Relaxed structures from a DFT study of the etch step *Co + *I → CoI(g) (the Co is an adatom, and takes I from the terrace) on Co(0001) with 1.2 I per nm² on its terrace

They can include metastable forms and reference structures, such as a clean host or a free molecule. Learned potentials proposed many of the starting structures, and made any amorphous part.

A slab (Co65I, net moment 117.3 μB), relaxed in r2SCAN+rVV10 with the first 32 atoms held:
66
Lattice="9.8533 0 0 -4.9267 8.5332 0 0 0 20" pbc="T T F"
Co 0 1.422 6
Co 2.463 1.422 6
Co 4.927 1.422 6
Co 7.39 1.422 6
Co -1.232 3.555 6
Co 1.232 3.555 6
Co 3.695 3.555 6
Co 6.158 3.555 6
Co -2.463 5.689 6
Co 0 5.689 6
Co 2.463 5.689 6
Co 4.927 5.689 6
Co -3.695 7.822 6
Co -1.232 7.822 6
Co 1.232 7.822 6
Co 3.695 7.822 6
Co 1.232 0.711 8.001
Co 3.695 0.711 8.001
Co 6.158 0.711 8.001
Co 8.622 0.711 8.001
Co 0 2.844 8.001
Co 2.463 2.844 8.001
Co 4.927 2.844 8.001
Co 7.39 2.844 8.001
Co -1.232 4.978 8.001
Co 1.232 4.978 8.001
Co 3.695 4.978 8.001
Co 6.158 4.978 8.001
Co -2.463 7.111 8.001
Co 0 7.111 8.001
Co 2.463 7.111 8.001
Co 4.927 7.111 8.001
Co -0.004 5.696 10.039
Co 4.923 5.697 10.039
Co -0.012 1.42 10.066
Co 2.46 1.431 10.064
Co 4.932 1.42 10.066
Co 7.387 1.421 10.102
Co 3.689 3.55 10.055
Co -1.239 3.556 10.064
Co 1.229 3.55 10.057
Co 6.159 3.557 10.063
Co -2.467 5.696 10.053
Co 2.459 5.695 10.08
Co -3.698 7.825 10.067
Co -1.235 7.826 10.066
Co 1.227 7.83 10.072
Co 3.692 7.829 10.072
Co 1.237 0.716 11.978
Co 3.685 0.716 11.977
Co 6.122 0.701 12.047
Co 8.654 0.7 12.045
Co 0.003 2.846 11.973
Co 4.918 2.847 11.97
Co 2.459 2.873 12.024
Co 7.387 2.89 12.032
Co -1.241 4.987 11.968
Co 1.172 4.964 12
Co 3.748 4.962 11.996
Co 6.163 4.987 11.966
Co -2.466 7.117 11.985
Co 0.007 7.1 11.997
Co 2.46 7.128 12.02
Co 4.914 7.099 11.998
Co 2.465 5.584 13.725
I 7.392 1.475 14.245

A slab (Co65I, net moment 117.4 μB), relaxed in r2SCAN+rVV10 with the first 32 atoms held:
66
Lattice="9.8533 0 0 -4.9267 8.5332 0 0 0 20" pbc="T T F"
Co 0 1.422 6
Co 2.463 1.422 6
Co 4.927 1.422 6
Co 7.39 1.422 6
Co -1.232 3.555 6
Co 1.232 3.555 6
Co 3.695 3.555 6
Co 6.158 3.555 6
Co -2.463 5.689 6
Co 0 5.689 6
Co 2.463 5.689 6
Co 4.927 5.689 6
Co -3.695 7.822 6
Co -1.232 7.822 6
Co 1.232 7.822 6
Co 3.695 7.822 6
Co 1.232 0.711 8.001
Co 3.695 0.711 8.001
Co 6.158 0.711 8.001
Co 8.622 0.711 8.001
Co 0 2.844 8.001
Co 2.463 2.844 8.001
Co 4.927 2.844 8.001
Co 7.39 2.844 8.001
Co -1.232 4.978 8.001
Co 1.232 4.978 8.001
Co 3.695 4.978 8.001
Co 6.158 4.978 8.001
Co -2.463 7.111 8.001
Co 0 7.111 8.001
Co 2.463 7.111 8.001
Co 4.927 7.111 8.001
Co 2.46 1.414 10.043
Co -0.013 5.696 10.043
Co -0.003 1.429 10.068
Co 4.925 1.428 10.059
Co 7.385 1.424 10.051
Co -1.23 3.555 10.068
Co 1.227 3.556 10.063
Co 3.696 3.559 10.062
Co 6.152 3.564 10.072
Co -2.473 5.689 10.087
Co 2.463 5.694 10.061
Co 4.927 5.693 10.085
Co -3.702 7.82 10.087
Co -1.244 7.82 10.06
Co 1.232 7.824 10.059
Co 3.695 7.818 10.072
Co 1.226 0.73 11.984
Co 3.704 0.709 11.973
Co 6.157 0.714 11.979
Co 8.618 0.715 11.975
Co 2.465 2.792 11.989
Co 4.919 2.846 12.007
Co 7.389 2.844 11.975
Co 0.009 2.852 12.029
Co -1.221 4.968 11.983
Co 1.184 5.009 11.987
Co 3.685 4.975 12.015
Co 6.154 4.963 12.045
Co -2.448 7.123 12.031
Co 0 7.125 11.972
Co 2.458 7.108 12.006
Co 4.909 7.12 12.043
Co 2.337 4.2 13.746
I -3.657 6.428 14.254

A slab (Co65I, net moment 117.4 μB), relaxed in r2SCAN+rVV10 with the first 32 atoms held:
66
Lattice="9.8533 0 0 -4.9267 8.5332 0 0 0 20" pbc="T T F"
Co 0 1.422 6
Co 2.463 1.422 6
Co 4.927 1.422 6
Co 7.39 1.422 6
Co -1.232 3.555 6
Co 1.232 3.555 6
Co 3.695 3.555 6
Co 6.158 3.555 6
Co -2.463 5.689 6
Co 0 5.689 6
Co 2.463 5.689 6
Co 4.927 5.689 6
Co -3.695 7.822 6
Co -1.232 7.822 6
Co 1.232 7.822 6
Co 3.695 7.822 6
Co 1.232 0.711 8.001
Co 3.695 0.711 8.001
Co 6.158 0.711 8.001
Co 8.622 0.711 8.001
Co 0 2.844 8.001
Co 2.463 2.844 8.001
Co 4.927 2.844 8.001
Co 7.39 2.844 8.001
Co -1.232 4.978 8.001
Co 1.232 4.978 8.001
Co 3.695 4.978 8.001
Co 6.158 4.978 8.001
Co -2.463 7.111 8.001
Co 0 7.111 8.001
Co 2.463 7.111 8.001
Co 4.927 7.111 8.001
Co 2.463 1.42 10.047
Co 7.382 1.419 10.047
Co -0.004 1.424 10.069
Co 4.922 1.423 10.06
Co -1.228 3.548 10.053
Co 1.221 3.547 10.052
Co 3.689 3.565 10.066
Co 6.156 3.565 10.066
Co -2.477 5.691 10.062
Co -0.004 5.694 10.069
Co 2.469 5.691 10.061
Co 4.922 5.69 10.103
Co -3.705 7.817 10.079
Co -1.244 7.818 10.058
Co 1.234 7.817 10.058
Co 3.695 7.817 10.079
Co 1.231 0.722 11.977
Co 3.687 0.72 11.982
Co 6.161 0.72 11.981
Co 8.616 0.722 11.977
Co 2.462 2.833 11.969
Co 4.924 2.83 11.975
Co 7.386 2.832 11.968
Co -0.003 2.869 12.021
Co -1.269 4.953 11.99
Co 1.264 4.951 11.987
Co 3.666 4.955 12.044
Co 6.183 4.953 12.042
Co -2.437 7.113 12.002
Co 2.429 7.112 12.003
Co -0.004 7.151 12.018
Co 4.922 7.153 12.048
Co 0.004 5.642 13.718
I 4.928 5.697 14.248

A slab (Co64, net moment 114.6 μB), relaxed in r2SCAN+rVV10 with the first 32 atoms held:
64
Lattice="9.8533 0 0 -4.9267 8.5332 0 0 0 20" pbc="T T F"
Co 0 1.422 6
Co 2.463 1.422 6
Co 4.927 1.422 6
Co 7.39 1.422 6
Co -1.232 3.555 6
Co 1.232 3.555 6
Co 3.695 3.555 6
Co 6.158 3.555 6
Co -2.463 5.689 6
Co 0 5.689 6
Co 2.463 5.689 6
Co 4.927 5.689 6
Co -3.695 7.822 6
Co -1.232 7.822 6
Co 1.232 7.822 6
Co 3.695 7.822 6
Co 1.232 0.711 8.001
Co 3.695 0.711 8.001
Co 6.158 0.711 8.001
Co 8.622 0.711 8.001
Co 0 2.844 8.001
Co 2.463 2.844 8.001
Co 4.927 2.844 8.001
Co 7.39 2.844 8.001
Co -1.232 4.978 8.001
Co 1.232 4.978 8.001
Co 3.695 4.978 8.001
Co 6.158 4.978 8.001
Co -2.463 7.111 8.001
Co 0 7.111 8.001
Co 2.463 7.111 8.001
Co 4.927 7.111 8.001
Co -0.006 1.425 10.064
Co 2.458 1.425 10.063
Co 4.921 1.425 10.064
Co 7.384 1.425 10.063
Co -1.237 3.558 10.064
Co 1.226 3.559 10.063
Co 3.689 3.558 10.064
Co 6.152 3.558 10.063
Co -2.469 5.692 10.063
Co -0.006 5.692 10.063
Co 2.458 5.692 10.063
Co 4.921 5.692 10.063
Co -3.701 7.825 10.064
Co -1.237 7.825 10.063
Co 1.226 7.825 10.063
Co 3.689 7.825 10.063
Co 1.227 0.712 11.989
Co 3.69 0.713 11.989
Co 6.153 0.712 11.988
Co 8.617 0.714 11.988
Co -0.006 2.847 11.989
Co 2.459 2.847 11.988
Co 4.921 2.847 11.989
Co 7.386 2.848 11.988
Co -1.236 4.98 11.988
Co 1.227 4.98 11.988
Co 3.691 4.979 11.989
Co 6.153 4.98 11.99
Co -2.468 7.114 11.988
Co -0.004 7.114 11.988
Co 2.458 7.114 11.988
Co 4.923 7.114 11.988

A molecule (CoI, net moment 4 μB), relaxed in r2SCAN+rVV10:
2
CoI
Co -0.355 -1.178 0.046
I 0.355 1.178 -0.046

A molecule (CoI, net moment 2 μB), relaxed in r2SCAN+rVV10:
2
CoI
Co -0.603 -1.011 0.083
I 0.603 1.011 -0.083

A slab (Co65I, net moment 117.4 μB), relaxed in r2SCAN+rVV10 with the first 32 atoms held:
66
Lattice="9.8533 0 0 -4.9267 8.5332 0 0 0 20" pbc="T T F"
Co 0 1.422 6
Co 2.463 1.422 6
Co 4.927 1.422 6
Co 7.39 1.422 6
Co -1.232 3.555 6
Co 1.232 3.555 6
Co 3.695 3.555 6
Co 6.158 3.555 6
Co -2.463 5.689 6
Co 0 5.689 6
Co 2.463 5.689 6
Co 4.927 5.689 6
Co -3.695 7.822 6
Co -1.232 7.822 6
Co 1.232 7.822 6
Co 3.695 7.822 6
Co 1.232 0.711 8.001
Co 3.695 0.711 8.001
Co 6.158 0.711 8.001
Co 8.622 0.711 8.001
Co 0 2.844 8.001
Co 2.463 2.844 8.001
Co 4.927 2.844 8.001
Co 7.39 2.844 8.001
Co -1.232 4.978 8.001
Co 1.232 4.978 8.001
Co 3.695 4.978 8.001
Co 6.158 4.978 8.001
Co -2.463 7.111 8.001
Co 0 7.111 8.001
Co 2.463 7.111 8.001
Co 4.927 7.111 8.001
Co 4.944 5.692 10.045
Co 3.696 7.818 10.05
Co 0.001 1.433 10.069
Co 2.465 1.427 10.063
Co 4.926 1.418 10.054
Co 7.383 1.422 10.058
Co -1.226 3.547 10.073
Co 1.226 3.567 10.108
Co 3.691 3.552 10.074
Co 6.159 3.566 10.06
Co -2.465 5.682 10.074
Co 0.002 5.682 10.08
Co 2.443 5.687 10.053
Co -3.696 7.825 10.057
Co -1.238 7.819 10.058
Co 1.226 7.823 10.055
Co 1.226 0.686 11.973
Co 3.699 0.712 11.99
Co 6.165 0.702 11.983
Co 8.621 0.71 11.971
Co 2.469 2.796 12.04
Co 4.962 2.805 12.014
Co 7.388 2.841 11.979
Co -1.256 4.982 11.985
Co 3.705 5.047 11.955
Co 6.118 4.951 12.049
Co -2.467 7.101 11.986
Co -0.007 7.116 11.977
Co 2.462 7.124 11.971
Co 4.922 7.12 11.986
Co -0.02 2.825 12.061
Co 1.234 5.003 12.078
Co 3.798 3.71 13.733
I 1.171 3.597 14.422

A slab (Co65I, net moment 117.4 μB), relaxed in r2SCAN+rVV10 with the first 32 atoms held:
66
Lattice="9.8533 0 0 -4.9267 8.5332 0 0 0 20" pbc="T T F"
Co 0 1.422 6
Co 2.463 1.422 6
Co 4.927 1.422 6
Co 7.39 1.422 6
Co -1.232 3.555 6
Co 1.232 3.555 6
Co 3.695 3.555 6
Co 6.158 3.555 6
Co -2.463 5.689 6
Co 0 5.689 6
Co 2.463 5.689 6
Co 4.927 5.689 6
Co -3.695 7.822 6
Co -1.232 7.822 6
Co 1.232 7.822 6
Co 3.695 7.822 6
Co 1.232 0.711 8.001
Co 3.695 0.711 8.001
Co 6.158 0.711 8.001
Co 8.622 0.711 8.001
Co 0 2.844 8.001
Co 2.463 2.844 8.001
Co 4.927 2.844 8.001
Co 7.39 2.844 8.001
Co -1.232 4.978 8.001
Co 1.232 4.978 8.001
Co 3.695 4.978 8.001
Co 6.158 4.978 8.001
Co -2.463 7.111 8.001
Co 0 7.111 8.001
Co 2.463 7.111 8.001
Co 4.927 7.111 8.001
Co 2.461 1.404 10.026
Co -0.034 5.7 10.039
Co -0.001 1.442 10.084
Co 4.92 1.428 10.064
Co 7.392 1.428 10.056
Co 1.221 3.547 10.06
Co -1.217 3.562 10.123
Co 3.7 3.572 10.057
Co 6.159 3.551 10.071
Co -2.469 5.678 10.072
Co 2.471 5.687 10.063
Co 4.917 5.687 10.079
Co -3.71 7.816 10.05
Co -1.24 7.826 10.056
Co 1.233 7.821 10.057
Co 3.688 7.827 10.067
Co 2.5 2.769 11.937
Co 1.189 5.046 11.919
Co 1.23 0.702 11.976
Co 3.702 0.702 11.983
Co 6.161 0.717 11.976
Co 8.627 0.709 11.983
Co 7.374 2.836 11.998
Co 4.916 2.852 12.015
Co 6.142 4.98 11.989
Co -2.474 7.109 11.971
Co -0.003 7.147 11.968
Co 2.466 7.114 12.016
Co 4.921 7.114 11.993
Co 0.039 2.841 12.133
Co -1.238 5 12.072
Co 3.685 4.973 12.094
Co 2.121 4.089 13.723
I -0.428 4.067 14.505

A slab (Co65I, net moment 117.2 μB), relaxed in r2SCAN+rVV10 with the first 32 atoms held:
66
Lattice="9.8533 0 0 -4.9267 8.5332 0 0 0 20" pbc="T T F"
Co 0 1.422 6
Co 2.463 1.422 6
Co 4.927 1.422 6
Co 7.39 1.422 6
Co -1.232 3.555 6
Co 1.232 3.555 6
Co 3.695 3.555 6
Co 6.158 3.555 6
Co -2.463 5.689 6
Co 0 5.689 6
Co 2.463 5.689 6
Co 4.927 5.689 6
Co -3.695 7.822 6
Co -1.232 7.822 6
Co 1.232 7.822 6
Co 3.695 7.822 6
Co 1.232 0.711 8.001
Co 3.695 0.711 8.001
Co 6.158 0.711 8.001
Co 8.622 0.711 8.001
Co 0 2.844 8.001
Co 2.463 2.844 8.001
Co 4.927 2.844 8.001
Co 7.39 2.844 8.001
Co -1.232 4.978 8.001
Co 1.232 4.978 8.001
Co 3.695 4.978 8.001
Co 6.158 4.978 8.001
Co -2.463 7.111 8.001
Co 0 7.111 8.001
Co 2.463 7.111 8.001
Co 4.927 7.111 8.001
Co 2.447 1.407 10.043
Co 4.913 1.423 10.049
Co -0.001 1.419 10.059
Co 7.385 1.429 10.058
Co -1.243 3.558 10.056
Co 1.223 3.563 10.076
Co 3.693 3.572 10.054
Co 6.154 3.559 10.055
Co -2.472 5.695 10.058
Co -0.006 5.685 10.062
Co 2.468 5.689 10.106
Co 4.911 5.69 10.08
Co -3.709 7.826 10.072
Co -1.238 7.822 10.056
Co 1.232 7.816 10.068
Co 3.677 7.822 10.073
Co 3.697 0.711 11.983
Co 6.152 0.715 11.971
Co 8.614 0.714 11.981
Co 1.219 0.752 12.04
Co -0.054 2.833 12.017
Co 2.508 2.797 11.96
Co 4.931 2.838 11.97
Co 7.374 2.845 11.984
Co -1.241 4.974 11.989
Co 1.179 5.004 12.041
Co 6.159 4.978 11.977
Co -2.477 7.117 11.984
Co -0.025 7.131 11.972
Co 4.935 7.129 11.985
Co 3.708 4.962 12.075
Co 2.449 7.141 12.058
Co 1.307 3.424 13.738
I 2.535 5.747 14.42
